Relaxed surfaces of ZnLiAlAs2 (P-4m2)

Miller indices refer to the conventional cell with roughly a = 4.1 Å, c = 5.8 Å. A slab's termination, or an adsorbate's site, needn't be the most stable one. Unless it was free, the lattice is the bulk crystal's, which may come from another functional.

A (111) slab (12 Al, 24 As, 12 Li and 12 Zn atoms), relaxed in r2SCAN with the first 26 atoms held:
60
Lattice="5.7249 0 0 0 13.1048 0 0 0 29.5092" pbc="T T F"
As 4.294 0.819 11.521
As 1.431 7.371 11.521
Al 2.862 5.452 12.18
Al 0 12.004 12.18
As 1.431 3.533 12.839
As 4.294 10.085 12.839
Li 0 1.55 13.467
Zn 2.862 1.55 13.467
Zn 0 8.103 13.467
Li 2.862 8.103 13.467
As 4.294 6.121 14.096
As 1.431 12.673 14.096
Al 0 4.201 14.755
Al 2.862 10.754 14.755
As 4.294 2.282 15.414
As 1.431 8.835 15.414
Zn 0 0.3 16.042
Li 2.862 0.3 16.042
Li 0 6.852 16.042
Zn 2.862 6.852 16.042
As 1.431 4.87 16.67
As 4.294 11.422 16.67
Al 2.862 2.951 17.329
Al 0 9.503 17.329
As 1.431 1.032 17.989
As 4.294 7.584 17.989
Li 2.64 7.699 7.27
As 0.96 5.915 7.372
As 4.155 12.769 7.561
Li 5.556 3.75 7.88
Zn 5.081 10.795 8.552
Zn 2.505 4.815 8.702
As 1.549 2.145 8.899
As 4.263 8.616 8.874
Al 5.717 0.333 9.22
Al 2.86 0.131 9.537
Al 0.033 6.737 9.458
As 1.327 11.414 10.207
As 4.32 4.826 10.276
Zn 0.08 2.868 10.847
Zn 2.955 9.245 10.835
Li 0.005 9.304 10.813
Li 2.902 2.818 10.88
Li 0.039 12.137 18.629
Zn 0.093 5.711 18.674
Li 2.867 5.652 18.696
Zn 2.942 12.087 18.662
As 1.458 10.129 19.233
As 4.189 3.541 19.303
Al 5.722 1.72 19.973
Al 2.895 8.218 20.051
Al 2.854 1.517 20.29
As 1.401 6.339 20.635
As 4.412 12.81 20.61
Zn 5.367 10.14 20.807
Zn 2.218 4.16 20.957
Li 2.694 11.205 21.629
As 1.293 2.186 21.948
As 3.823 9.04 22.137
Li 5.502 7.256 22.239

A (111) slab (6 Al, 12 As, 6 Li and 6 Zn atoms), relaxed in r2SCAN with the first 12 atoms held:
30
Lattice="5.7249 0 0 2.8625 6.5524 0 0 0 28.8502" pbc="T T F"
As 4.294 0.819 11.521
Al 2.862 5.452 12.18
As 7.156 3.533 12.839
Zn 2.862 1.55 13.467
Li 5.725 1.55 13.467
As 4.294 6.121 14.096
Al 5.725 4.201 14.755
As 4.294 2.282 15.414
Li 2.862 0.3 16.042
Zn 5.725 0.3 16.042
As 7.156 4.87 16.67
Al 2.862 2.951 17.329
Li 4.955 4.707 7.321
As 7.053 6.068 7.56
Al 4.941 1.842 7.778
Zn 2.527 4.235 8.617
As 1.43 2.07 8.906
Al 2.878 0.108 9.574
As 4.298 4.768 10.259
Li 2.855 2.76 10.916
Zn 5.739 2.819 10.867
As 1.434 1.043 17.973
Li 2.873 5.669 18.61
Zn 5.771 5.652 18.67
As 4.337 3.635 19.235
Al 5.759 1.665 19.996
As 7.122 6.342 20.621
Zn 2.421 4.07 20.752
Li 5.607 4.502 21.487
As 1.576 2.165 21.81

A (112) slab (6 Al, 12 As, 6 Li and 6 Zn atoms), relaxed in r2SCAN:
30
Lattice="5.7249 0 0 0 8.2167 0 0 0 24.3754" pbc="T T F"
Li 2.733 4.076 6.723
As 4.424 2.217 6.948
As 4.119 6.305 6.891
Al 5.316 0.063 7.526
Zn 5.427 4.398 7.59
Zn 2.992 2.229 9.018
As 1.501 0.143 9.057
Li 0.146 2.253 9.118
Al 2.943 6.331 9.057
As 1.554 4.314 9.162
As 4.366 6.381 11.12
Li 2.914 0.229 11.161
Zn 0.071 0.255 11.183
As 4.342 2.319 11.17
Al 0.066 4.342 11.178
Al 2.929 2.359 13.198
As 1.48 4.382 13.205
Zn 2.934 6.445 13.192
Li 0.052 6.472 13.214
As 1.504 0.32 13.255
As 4.416 2.387 15.213
Al 0.081 0.37 15.318
Li 3.008 4.448 15.258
As 4.364 6.557 15.319
Zn 0.129 4.471 15.357
Zn 2.565 2.303 16.785
Al 2.454 6.638 16.849
As 1.562 4.484 17.427
As 1.256 0.396 17.484
Li 5.595 2.625 17.652

A (100) slab (8 Al, 16 As, 8 Li and 8 Zn atoms), relaxed in r2SCAN:
40
Lattice="4.0481 0 0 0 11.7881 0 0 0 30.2525" pbc="T T F"
As 0 4.423 6.821
Li 2.024 6.209 6.806
Al 2.024 3.405 7.664
As 2.024 7.362 8.954
As 2.024 1.468 9.094
Zn 0 5.941 9.05
Zn 0 0.232 9.394
Al 2.024 8.715 10.934
Li 2.024 5.841 10.975
As 0 10.204 11.021
As 0 4.301 11.077
Al 2.024 2.889 11.203
Li 2.024 11.671 11.217
As 2.024 7.362 13.044
Zn 0 5.851 13.059
Zn 0 11.705 13.138
As 2.024 1.417 13.172
Li 2.024 5.821 15.042
As 0 4.314 15.112
Al 2.024 8.768 15.069
As 0 10.208 15.141
Al 2.024 2.874 15.184
Li 2.024 11.715 15.21
Zn 0 5.811 17.115
As 2.024 7.312 17.08
As 2.024 1.468 17.209
Zn 0 11.745 17.193
Li 2.024 5.777 19.035
Al 2.024 8.783 19.049
As 0 4.31 19.231
As 0 10.195 19.175
Al 2.024 2.821 19.319
Li 2.024 11.735 19.278
Zn 0 6.126 20.858
Zn 0 0.047 21.202
As 2.024 7.362 21.158
As 2.024 1.468 21.298
Al 2.024 9.299 22.589
Li 2.024 0.315 23.446
As 0 10.317 23.432

A (001) slab (6 Al, 12 As, 6 Li and 6 Zn atoms), relaxed in r2SCAN:
30
Lattice="5.7249 0 0 0 5.7249 0 0 0 31.7422" pbc="T T F"
Li 2.862 0 7.093
Zn 0 0 8.491
As 1.635 1.618 8.496
As 4.09 4.107 8.496
Al 0 2.862 9.927
Al 2.862 0 9.989
As 4.319 1.428 11.42
As 1.406 4.297 11.42
Zn 0 0 12.944
Li 2.862 0 12.917
Li 0 2.862 12.924
Zn 2.862 2.862 12.911
As 1.441 1.434 14.434
As 4.284 4.291 14.434
Al 2.862 0 15.874
Al 0 2.862 15.868
As 4.303 1.429 17.308
As 1.422 4.296 17.308
Zn 0 0 18.831
Li 2.862 0 18.818
Li 0 2.862 18.825
Zn 2.862 2.862 18.798
As 1.457 1.435 20.322
As 4.268 4.29 20.322
Al 2.862 0 21.815
Al 0 2.862 21.754
As 4.498 1.244 23.247
As 1.227 4.481 23.247
Zn 2.862 2.862 23.251
Li 0 2.862 24.649
